Relaxed surfaces of V3O5 (P2/c)

Miller indices refer to the conventional cell with roughly a = 9.9 Å, b = 5.0 Å, c = 7.0 Å, beta = 109.5°. A slab's termination, or an adsorbate's site, needn't be the most stable one. Unless it was free, the lattice is the bulk crystal's, which may come from another functional.

A (001) slab (80 O and 48 V atoms, net moment 80 μB), relaxed in r2SCAN+U:
128
Lattice="9.8623 0 0 0 10.1667 0 0 0 27.7114" pbc="T T F"
O 5.301 8.577 6.187
O 0.368 9.176 6.198
O 1.244 1.725 6.789
O 6.171 5.886 6.825
O 6.504 0.712 6.939
O 1.583 6.893 6.919
V 9.515 7.646 7.135
V 4.589 10.126 7.13
O 2.728 4.317 7.248
O 7.652 3.295 7.259
V 9.343 2.451 7.385
V 4.415 5.161 7.423
O 2.842 9.417 7.436
O 4.231 1.849 7.51
O 9.172 5.76 7.484
V 5.88 7.648 7.478
O 7.756 8.35 7.466
V 0.962 10.141 7.469
V 6.046 2.406 7.864
V 1.121 5.199 7.861
O 9.088 0.698 7.96
O 4.158 6.919 7.988
V 2.476 2.525 8.111
V 7.411 5.079 8.136
V 2.483 7.733 8.204
V 7.434 10.025 8.219
O 0.557 3.39 8.603
O 5.513 4.221 8.633
O 0.583 8.467 8.633
O 5.533 9.293 8.653
O 1.669 0.959 9.27
O 6.572 6.6 9.344
O 6.57 1.521 9.418
O 1.691 6.086 9.395
O 2.721 3.346 10.005
O 7.691 4.325 10.023
O 2.696 8.437 10.054
O 7.664 9.42 10.058
V 0.794 2.51 10.371
V 5.702 5.122 10.402
V 0.769 7.64 10.427
V 5.667 10.151 10.43
O 4.144 0.771 10.705
O 8.974 1.754 10.81
O 4.148 5.822 10.756
O 8.969 6.824 10.783
V 2.241 0.035 10.894
V 7.182 7.626 10.92
V 7.196 2.57 11.014
V 2.29 5.048 11.014
O 5.422 3.371 11.17
O 0.4 4.325 11.192
O 5.404 8.435 11.187
O 0.37 9.441 11.205
V 3.754 2.58 11.526
V 8.731 5.061 11.521
V 8.708 0.011 11.557
V 3.733 7.644 11.559
O 1.826 1.735 11.849
O 6.699 0.772 11.896
O 6.724 5.87 11.866
O 1.811 6.822 11.884
O 7.788 3.604 12.616
O 2.85 4.143 12.638
O 7.775 8.688 12.596
O 2.852 9.226 12.575
O 8.838 0.787 13.346
O 3.891 1.74 13.328
O 8.864 5.856 13.315
O 3.877 6.819 13.363
V 1.968 2.56 13.654
V 6.856 5.095 13.654
V 1.948 7.663 13.686
V 6.833 10.145 13.69
O 0.298 3.351 14.025
O 5.332 4.356 14.009
O 0.279 8.455 14.04
O 5.301 9.409 14.022
V 8.368 7.653 14.197
V 3.411 10.133 14.198
V 8.382 2.543 14.291
V 3.461 5.118 14.318
O 6.595 1.74 14.429
O 6.59 6.837 14.401
O 1.553 0.741 14.454
O 1.557 5.856 14.505
V -0.001 0.039 14.809
V 4.933 2.557 14.786
V 0.034 5.068 14.782
V 4.908 7.594 14.841
O 3.006 3.353 15.158
O 7.9 4.337 15.154
O 2.98 8.43 15.207
O 7.873 9.408 15.189
O 4.007 1.004 15.818
O 8.994 6.604 15.794
O 8.993 1.519 15.868
O 4.031 6.044 15.941
O 5.117 3.384 16.58
O 0.168 4.209 16.558
O 5.143 8.474 16.611
O 0.187 9.303 16.577
V 3.218 2.649 17.01
V 8.13 4.942 16.992
V 3.226 7.607 17.102
V 8.15 10.16 17.073
O 1.544 1.833 17.226
O 6.476 5.778 17.247
V 9.517 7.489 17.348
V 4.579 0.114 17.35
O 6.391 0.676 17.722
V 9.682 2.559 17.731
O 7.805 3.267 17.748
V 4.741 5.053 17.743
O 1.469 6.933 17.706
V 1.286 0.076 17.789
O 2.86 4.332 17.776
V 6.221 7.531 17.826
O 7.911 8.376 17.953
O 2.973 9.399 17.964
V 6.049 2.562 18.078
V 1.112 5.042 18.08
O 4.119 1.809 18.294
O 9.058 5.794 18.272
O 9.39 0.8 18.385
O 4.458 6.807 18.421
O 0.397 3.494 19.02
O 5.333 4.095 19.017
